Relaxed structures from a DFT study of randomly placed Si atoms on V sites in VSi2 (P6222); 3.2 per 100 lattice sites, or 10% of the V sites

They can include metastable forms, forms that only their symmetry keeps from distorting, and reference structures, such as a clean host or a free molecule. Many lattices were held, and may come from another functional. Learned potentials proposed many of the starting structures, and made any amorphous part.

A periodic cell (132 Si and 57 V atoms), relaxed in PBEsol with the lattice free:
189
Lattice="-11.3009 3.9457 0.0435 2.2997 3.9197 -12.7429 -6.7412 -11.7932 -6.3537" pbc="T T T"
V -10.066 -5.83 -18.068
V -5.513 -5.888 -18.002
Si -7.763 -4.553 -18.026
Si -12.294 -4.539 -18.014
Si -14.603 -3.273 -18.021
Si -4.464 -4.346 -15.983
Si -2.208 -2.576 -15.968
V -6.728 -7.898 -15.913
Si -4.443 -6.798 -15.926
Si -8.993 -6.569 -15.938
Si -6.784 -5.303 -15.915
Si -11.179 -5.143 -15.92
V -13.451 -3.91 -15.889
V -8.9 -3.867 -15.858
Si -11.197 -2.558 -15.925
Si -6.661 -2.589 -15.882
Si -13.411 -1.334 -15.902
Si -8.935 -1.267 -15.901
Si -4.458 -1.23 -15.907
V -11.299 0.034 -15.885
V -3.384 -5.875 -13.853
Si -3.387 -3.261 -13.894
Si -7.882 -8.519 -13.778
Si -10.132 -7.202 -13.755
Si -5.587 -7.234 -13.784
V -7.855 -5.916 -13.788
V -12.331 -5.848 -13.779
Si -10.107 -4.658 -13.796
Si -14.638 -4.571 -13.785
Si -7.64 -3.385 -13.771
Si -12.365 -3.21 -13.764
V -1.093 -1.941 -13.821
Si -3.294 -0.644 -13.809
Si -10.139 0.683 -13.78
Si -5.529 0.652 -13.763
Si -1.037 0.654 -13.795
V -7.869 1.947 -13.753
V -3.317 1.959 -13.777
Si -10.134 3.299 -13.756
Si -5.606 3.289 -13.767
Si -7.819 4.582 -13.762
Si -5.564 -4.622 -13.73
Si -9.752 -2.132 -13.724
V -5.551 -1.962 -13.688
Si -12.479 -0.576 -13.738
Si -7.753 -0.592 -13.742
Si -12.341 -4.567 -11.752
Si -10.083 -8.522 -11.658
Si -5.583 -8.524 -11.688
Si -12.369 -7.203 -11.657
Si -7.885 -7.23 -11.667
Si -14.685 -3.256 -11.713
Si -3.675 -2.127 -11.702
V -7.952 -2.006 -11.68
Si -1.024 -0.618 -11.674
V -1.06 1.98 -11.674
Si -7.801 3.289 -11.656
Si -3.296 3.31 -11.715
Si 1.217 3.278 -11.679
Si -5.525 4.63 -11.672
Si -1.086 4.598 -11.68
V -14.607 -5.878 -11.626
V -10.134 -5.877 -11.644
V -5.619 -5.924 -11.638
Si -3.373 -4.663 -11.647
Si -7.933 -4.617 -11.634
Si -5.817 -3.382 -11.613
Si -10.214 -3.274 -11.556
V -12.46 -1.923 -11.591
Si -10.216 -0.656 -11.608
Si -5.703 -0.604 -11.645
Si -7.944 0.629 -11.624
Si -12.42 0.699 -11.636
Si -3.299 0.677 -11.649
V -10.128 1.959 -11.644
V -5.54 1.959 -11.61
Si -10.127 4.576 -11.64
V -7.823 5.897 -11.641
Si -13.559 -4.186 -9.68
Si -6.736 -10.537 -9.55
V -11.218 -7.885 -9.562
V -6.71 -7.856 -9.565
Si 0.061 1.247 -9.552
Si -8.967 -9.153 -9.538
Si -13.489 -6.717 -9.534
Si -8.982 -6.6 -9.541
Si -4.482 -6.529 -9.518
Si -11.233 -5.357 -9.492
Si -15.852 -5.275 -9.544
Si -6.757 -5.203 -9.529
V -9.076 -3.942 -9.489
V -4.52 -3.881 -9.543
Si -11.31 -2.568 -9.487
Si -6.809 -2.632 -9.503
Si -2.226 -2.57 -9.5
Si -4.497 -1.371 -9.464
Si -9.048 -1.283 -9.503
Si -13.561 -1.172 -9.459
V -6.769 -0.037 -9.514
V -2.193 -0.025 -9.514
V -11.301 0.055 -9.489
Si -4.472 1.042 -9.532
Si -9.035 1.268 -9.502
Si -6.828 2.539 -9.536
Si -2.139 2.554 -9.537
Si -11.255 2.655 -9.503
Si -4.495 3.478 -9.508
V -8.953 3.921 -9.53
Si -6.703 5.244 -9.522
Si -8.984 6.499 -9.529
Si -5.645 -7.13 -7.452
V -3.409 1.973 -7.454
V -10.1 -9.814 -7.41
V -5.598 -9.809 -7.443
Si -12.359 -8.501 -7.444
Si -7.877 -8.504 -7.425
Si -14.728 -7.234 -7.378
Si -10.049 -7.223 -7.42
V -7.875 -5.871 -7.428
V -3.391 -5.824 -7.381
Si -10.137 -4.575 -7.356
Si -5.663 -4.519 -7.414
Si -14.802 -4.424 -7.389
Si -7.891 -3.272 -7.383
Si -3.353 -3.252 -7.397
Si -12.519 -3.14 -7.383
V -10.195 -1.973 -7.377
V -5.651 -1.955 -7.386
V -1.089 -1.941 -7.397
Si -12.445 -0.574 -7.351
Si -7.926 -0.639 -7.381
Si -3.377 -0.63 -7.384
Si -5.624 0.629 -7.386
Si -1.059 0.642 -7.417
Si -10.132 0.662 -7.372
V -7.881 1.968 -7.389
Si -10.141 3.301 -7.391
Si -5.667 3.283 -7.354
Si -7.847 4.592 -7.402
V -10.133 5.908 -7.397
Si -12.698 -5.733 -7.288
Si -5.561 -8.466 -5.379
Si -12.345 -7.176 -5.253
Si -7.829 -7.161 -5.326
V -10.114 -5.891 -5.262
V -14.625 -5.827 -5.32
V -5.637 -5.843 -5.327
Si -7.864 -4.543 -5.283
Si -3.349 -4.526 -5.284
Si -10.17 -3.266 -5.258
Si -5.659 -3.262 -5.278
V -7.901 -1.945 -5.267
V -3.363 -1.942 -5.277
Si -10.136 -0.624 -5.256
Si -5.605 -0.634 -5.273
Si -1.079 -0.629 -5.294
Si -7.914 0.649 -5.269
Si -3.384 0.653 -5.298
V -10.135 1.986 -5.261
V -5.626 1.965 -5.286
V -1.102 1.97 -5.311
Si -7.854 3.297 -5.281
Si -10.163 4.585 -5.278
Si -12.392 -4.492 -5.178
Si -14.689 -3.207 -5.239
V -12.404 -1.929 -5.244
Si -12.424 0.684 -5.235
V -4.493 -3.887 -3.175
Si -6.758 -2.63 -3.158
Si -2.231 -2.626 -3.167
Si -4.495 -1.273 -3.161
V -6.763 -0.006 -3.161
V -2.234 0.002 -3.175
Si -4.482 1.277 -3.177
Si -6.749 2.599 -3.175
V -9.013 3.931 -3.157
V -9.016 -3.892 -3.144
Si -11.291 -2.616 -3.133
Si -9.025 -1.276 -3.139
Si -13.549 -1.243 -3.134
V -11.277 0.019 -3.128
Si -9.022 1.286 -3.147
Si -11.276 2.649 -3.143
Si -3.384 -0.624 -1.052
Si -5.6 0.676 -1.073
Si -1.088 0.658 -1.05
V -12.402 1.992 -1.007
V -7.876 2.003 -1.045
Si -10.189 3.292 -1.028

A periodic cell (132 Si and 57 V atoms), relaxed in PBEsol with the lattice free:
189
Lattice="-2.2369 3.9009 12.7209 11.3432 -3.9112 6.3922 6.8197 11.7708 -0.0015" pbc="T T T"
Si 1.114 0.614 1.078
V 3.389 1.947 1.07
Si 3.343 4.522 1.074
Si 5.707 8.562 1.098
V 7.972 9.805 1.077
Si 6.763 5.181 3.112
Si 4.526 -1.281 3.166
V 2.259 -0.005 3.186
Si -0.006 1.273 3.191
Si 4.529 1.274 3.185
Si 2.26 2.617 3.193
Si 6.794 2.639 3.172
V 4.519 3.901 3.215
Si 2.266 5.171 3.204
Si 4.532 6.459 3.197
Si 9.103 6.515 3.16
V 6.818 7.779 3.212
Si 4.55 9.092 3.208
Si 9.093 9.117 3.176
Si 6.819 10.48 3.201
Si 5.674 -0.625 5.241
Si 7.603 6.114 5.195
Si 10.328 -0.641 5.268
Si 3.433 0.603 5.301
Si 7.935 0.737 5.347
V 1.137 1.942 5.313
V 5.667 1.946 5.297
V 10.269 1.968 5.292
Si 3.36 3.256 5.32
Si 7.965 3.256 5.301
Si 12.479 3.295 5.333
Si 1.151 4.546 5.323
Si 5.597 4.511 5.331
Si 10.25 4.568 5.299
V 3.378 5.873 5.324
V 12.525 5.906 5.321
Si 14.779 7.085 5.345
Si 10.25 7.185 5.32
Si 5.465 7.299 5.315
Si 12.487 8.436 5.25
Si 3.357 8.51 5.308
Si 7.947 8.591 5.286
V 5.66 9.809 5.312
V 10.222 9.758 5.306
Si 7.922 11.143 5.314
Si 5.705 12.403 5.317
Si 8.18 -2.164 5.372
V 10.162 -1.965 7.441
Si 10.272 0.587 7.43
V 3.417 1.918 7.432
Si 1.168 3.258 7.431
Si 5.675 3.266 7.42
Si 10.413 3.344 7.426
Si 3.387 4.544 7.432
Si 8.024 4.681 7.353
V 1.126 5.874 7.444
V 5.709 5.884 7.41
Si 3.431 7.202 7.423
Si 10.088 8.398 7.422
Si 5.659 8.494 7.442
Si 12.319 9.721 7.354
V 3.414 9.798 7.419
V 7.947 9.782 7.429
Si 5.714 11.12 7.428
Si 10.189 11.137 7.41
Si 7.924 12.397 7.435
V 5.693 13.709 7.44
Si 12.512 -0.659 7.48
Si 7.968 -0.553 7.458
Si 5.68 0.629 7.454
V 12.505 1.955 7.461
Si 14.764 3.249 7.452
Si 12.531 4.565 7.451
V 10.25 5.858 7.453
V 14.774 5.87 7.485
Si 12.495 7.106 7.463
Si 7.945 7.182 7.469
Si 17.05 7.208 7.485
Si 14.773 8.464 7.533
Si 8.226 2.153 7.614
Si 2.29 2.622 9.542
V 0.027 3.89 9.544
V 4.573 3.897 9.536
V 9.106 3.859 9.513
Si 2.286 5.187 9.549
Si 6.85 5.178 9.532
Si 4.553 6.543 9.534
V 2.259 7.819 9.527
V 6.821 7.831 9.549
V 11.369 7.882 9.528
Si 4.557 9.121 9.537
V 9.115 11.738 9.542
V 4.578 11.763 9.53
Si 6.849 13.035 9.547
Si 9.07 -1.295 9.595
V 6.821 0.012 9.625
V 11.345 -0.013 9.595
Si 4.557 1.271 9.563
Si 6.804 2.594 9.613
Si 11.368 2.614 9.581
V 13.639 3.903 9.57
Si 11.378 5.191 9.564
Si 9.109 6.553 9.565
Si 13.623 6.581 9.591
V 15.894 7.848 9.601
Si 9.096 9.122 9.561
Si 13.62 9.196 9.634
Si 6.824 10.472 9.55
Si 11.38 10.479 9.605
Si 9.123 1.226 9.673
Si 5.721 4.547 11.65
Si 5.666 7.202 11.634
Si 3.4 8.466 11.615
Si 3.411 11.138 11.572
Si 10.198 -0.653 11.713
Si 7.964 0.623 11.742
V 5.681 1.945 11.69
V 10.237 1.946 11.703
Si -1.071 3.226 11.67
Si 3.407 3.264 11.653
Si 7.965 3.252 11.656
Si 12.454 3.269 11.695
Si 1.191 4.539 11.664
Si 10.239 4.563 11.668
V 3.434 5.877 11.667
V 7.959 5.884 11.655
V 12.482 5.883 11.689
Si 1.133 7.164 11.665
Si 10.215 7.2 11.679
Si 14.731 7.224 11.707
Si 7.987 8.479 11.66
Si 12.508 8.484 11.705
V 5.667 9.822 11.685
V 10.231 9.796 11.688
V 14.775 9.811 11.73
Si 7.957 11.12 11.66
Si 12.487 11.118 11.717
Si 5.739 12.4 11.652
Si 10.266 12.39 11.668
V 7.996 13.714 11.653
Si 7.893 4.562 13.705
V 5.686 5.901 13.747
Si 5.806 8.444 13.733
Si 3.738 9.932 13.652
Si 5.686 0.634 13.812
Si 10.195 0.622 13.827
V 3.425 1.951 13.768
V 7.975 1.961 13.8
Si 10.222 3.246 13.764
Si 1.18 3.261 13.783
Si 5.711 3.268 13.773
Si 3.397 4.549 13.773
Si 12.451 4.562 13.798
V 10.197 5.868 13.836
Si 3.41 7.16 13.794
Si 8.019 7.204 13.769
Si 12.522 7.204 13.808
Si 10.232 8.493 13.802
Si 14.745 8.486 13.827
V 8.01 9.813 13.77
V 12.511 9.804 13.826
Si 10.293 11.129 13.793
Si 5.892 11.201 13.784
Si 8.012 12.42 13.772
Si 7.974 -0.644 13.855
Si 9.13 4.3 15.777
Si 9.094 1.266 15.945
Si 6.823 2.642 15.922
V 4.578 3.932 15.869
Si 6.77 5.272 15.903
Si 11.449 5.271 15.916
Si 13.64 6.567 15.902
Si 9.12 6.759 15.927
V 6.855 7.862 15.878
V 11.388 7.867 15.93
Si 13.653 9.139 15.942
Si 9.134 9.19 15.911
Si 11.403 10.515 15.926
V 9.112 11.761 15.902
Si 11.392 13.136 15.867
Si 11.365 2.593 15.97
Si 15.925 10.493 15.955
V 13.642 11.808 16.001
V 12.501 5.852 18.04
Si 8.141 0.528 18.082
V 10.246 1.908 18.096
Si 10.27 4.523 18.085
Si 12.543 8.445 18.061
V 14.808 9.767 18.073

A periodic cell (132 Si and 57 V atoms), relaxed in PBEsol with the lattice free:
189
Lattice="-4.5343 0.0137 12.7194 11.3009 -3.9126 6.3431 6.7978 11.806 0.0115" pbc="T T T"
Si 1.139 0.637 1.02
Si 3.356 4.556 1.068
V 5.626 5.895 1.082
Si 5.601 8.518 1.081
V 2.288 0.027 3.142
Si -0.004 1.245 3.088
Si 2.281 2.594 3.125
Si 4.541 -1.238 3.169
Si 4.535 1.301 3.174
Si 6.792 2.675 3.174
V 4.506 3.925 3.195
Si 2.259 5.186 3.186
Si 6.787 5.261 3.196
Si 4.519 6.575 3.201
Si 9.072 6.654 3.227
V 6.795 7.879 3.19
V 11.348 7.941 3.205
Si 4.554 9.145 3.212
Si 9.097 9.215 3.154
Si 6.818 10.518 3.203
Si 0.824 2.183 5.177
Si 7.998 8.557 5.248
V 7.939 -1.927 5.291
Si 1.214 -0.659 5.318
Si 5.653 -0.598 5.287
Si 10.177 -0.615 5.284
Si -1.18 0.602 5.29
Si 3.462 0.661 5.306
Si 7.97 0.68 5.286
V 5.69 1.991 5.279
V 10.223 2.01 5.28
Si 3.407 3.296 5.334
Si 7.929 3.326 5.273
Si 12.491 3.279 5.325
Si 5.676 4.607 5.272
Si 10.258 4.624 5.285
Si 1.131 4.687 5.31
V 3.367 5.899 5.297
V 7.937 5.933 5.291
V 12.511 5.918 5.266
Si 5.654 7.239 5.291
Si 10.21 7.278 5.341
Si 14.718 7.261 5.321
Si 3.403 8.517 5.319
Si 12.506 8.573 5.281
V 5.708 9.837 5.349
V 10.233 9.885 5.272
Si 5.72 3.324 7.345
V 5.683 -1.922 7.378
V 10.178 -1.94 7.385
Si 3.447 -0.612 7.421
Si 7.95 -0.613 7.398
Si 12.444 -0.637 7.392
Si 1.217 0.7 7.39
Si 5.657 0.659 7.395
Si 10.172 0.66 7.403
V -1.087 1.976 7.378
V 7.94 1.997 7.395
V 12.438 1.966 7.427
Si 1.199 3.269 7.445
Si 10.228 3.306 7.405
Si 14.702 3.278 7.449
Si 3.441 4.619 7.42
Si 7.913 4.596 7.391
Si 12.448 4.608 7.41
V 5.641 5.939 7.377
V 14.707 5.938 7.434
Si 3.334 7.212 7.424
Si 7.954 7.161 7.399
Si 12.473 7.272 7.365
Si 17 7.253 7.421
Si 5.437 8.43 7.42
Si 14.7 8.553 7.417
Si 7.543 9.634 7.428
V 3.367 9.85 7.431
Si 5.598 11.22 7.432
V 3.471 2.01 7.492
V 1.118 5.905 7.451
V 10.227 5.95 7.451
Si 10.266 8.599 7.457
Si 6.797 -2.603 9.5
Si 4.533 -1.35 9.53
Si 9.03 -1.291 9.505
V -2.253 0.001 9.544
V 6.798 0.01 9.526
Si 4.543 1.068 9.546
Si 0.013 1.281 9.522
Si 9.046 1.271 9.526
Si 6.871 2.594 9.518
Si 11.298 2.589 9.535
Si 4.521 3.495 9.494
V 0.033 3.932 9.544
V 9.022 3.944 9.514
Si 11.307 5.027 9.534
Si 6.792 5.295 9.461
Si 4.512 6.626 9.529
Si 8.989 6.583 9.523
V 15.822 7.89 9.538
V 6.806 7.956 9.477
Si 9.08 9.268 9.529
V 2.286 0.011 9.573
V 11.295 -0.038 9.566
Si 2.187 2.574 9.564
V 13.566 3.933 9.551
Si 2.257 5.265 9.59
Si 13.658 6.529 9.55
Si 11.354 7.481 9.63
V 2.229 7.888 9.554
Si 4.521 9.181 9.557
Si 6.832 10.55 9.61
Si 5.607 4.619 11.55
V 7.873 -1.942 11.637
Si 5.61 -0.623 11.647
Si 9.971 -0.524 11.65
Si -1.095 0.644 11.65
Si 7.865 0.703 11.646
V 5.612 2.017 11.61
V 10.146 1.993 11.649
Si -1.157 3.298 11.646
Si 7.868 3.333 11.637
V 12.386 5.934 11.627
V 7.914 5.959 11.607
Si 5.702 7.252 11.606
Si 7.96 8.564 11.649
V 3.407 -1.933 11.702
Si 1.137 -0.617 11.694
Si 3.407 0.666 11.68
V 1.124 1.978 11.675
Si 3.36 3.311 11.697
Si 12.369 3.331 11.66
Si 1.139 4.589 11.682
Si 10.156 4.611 11.67
V 3.419 5.918 11.737
Si 1.105 7.227 11.679
Si 14.643 7.254 11.672
Si 3.422 8.52 11.66
Si 12.416 8.58 11.711
V 5.669 9.838 11.682
Si 3.393 11.167 11.668
Si 10.129 7.267 11.755
V -1.131 1.969 13.749
V 7.893 2.006 13.745
Si 7.867 4.65 13.741
Si 5.233 5.752 13.683
Si 7.859 -3.258 13.766
V 5.656 -1.923 13.794
Si -1.101 -0.631 13.768
Si 3.418 -0.608 13.791
Si 7.935 -0.61 13.764
Si 1.111 0.659 13.789
Si 5.626 0.671 13.765
Si 10.16 0.681 13.78
V 3.368 1.984 13.786
Si 5.647 3.222 13.774
Si 1.074 3.269 13.79
Si 10.095 3.297 13.775
Si 3.165 4.504 13.81
Si 12.36 4.617 13.774
V 10.139 5.925 13.831
Si 12.448 7.248 13.79
Si 3.288 7.301 13.782
Si 7.941 7.271 13.765
Si 5.666 8.56 13.799
Si 10.156 8.565 13.826
V 3.395 9.841 13.777
V 7.937 9.873 13.795
Si 6.71 5.428 15.832
Si 6.786 -2.61 15.895
Si 9.057 -1.255 15.868
Si 4.544 -1.233 15.9
V 6.796 0.025 15.888
V 2.28 0.056 15.896
Si 4.545 1.33 15.89
Si 9.049 1.28 15.89
Si 11.299 2.646 15.921
Si 6.791 2.687 15.875
V 4.536 4.025 15.869
Si 11.386 5.327 15.912
Si 13.581 6.635 15.903
Si 9.059 6.839 15.911
V 11.328 7.931 15.92
Si 9.073 9.28 15.908
Si 9.034 4.377 15.959
Si 5.684 -3.252 18.016
V 7.927 -1.942 17.988
Si 7.942 0.674 18.008
V 10.164 1.989 18.042
V 12.447 5.94 18.032
Si 10.227 4.615 18.101
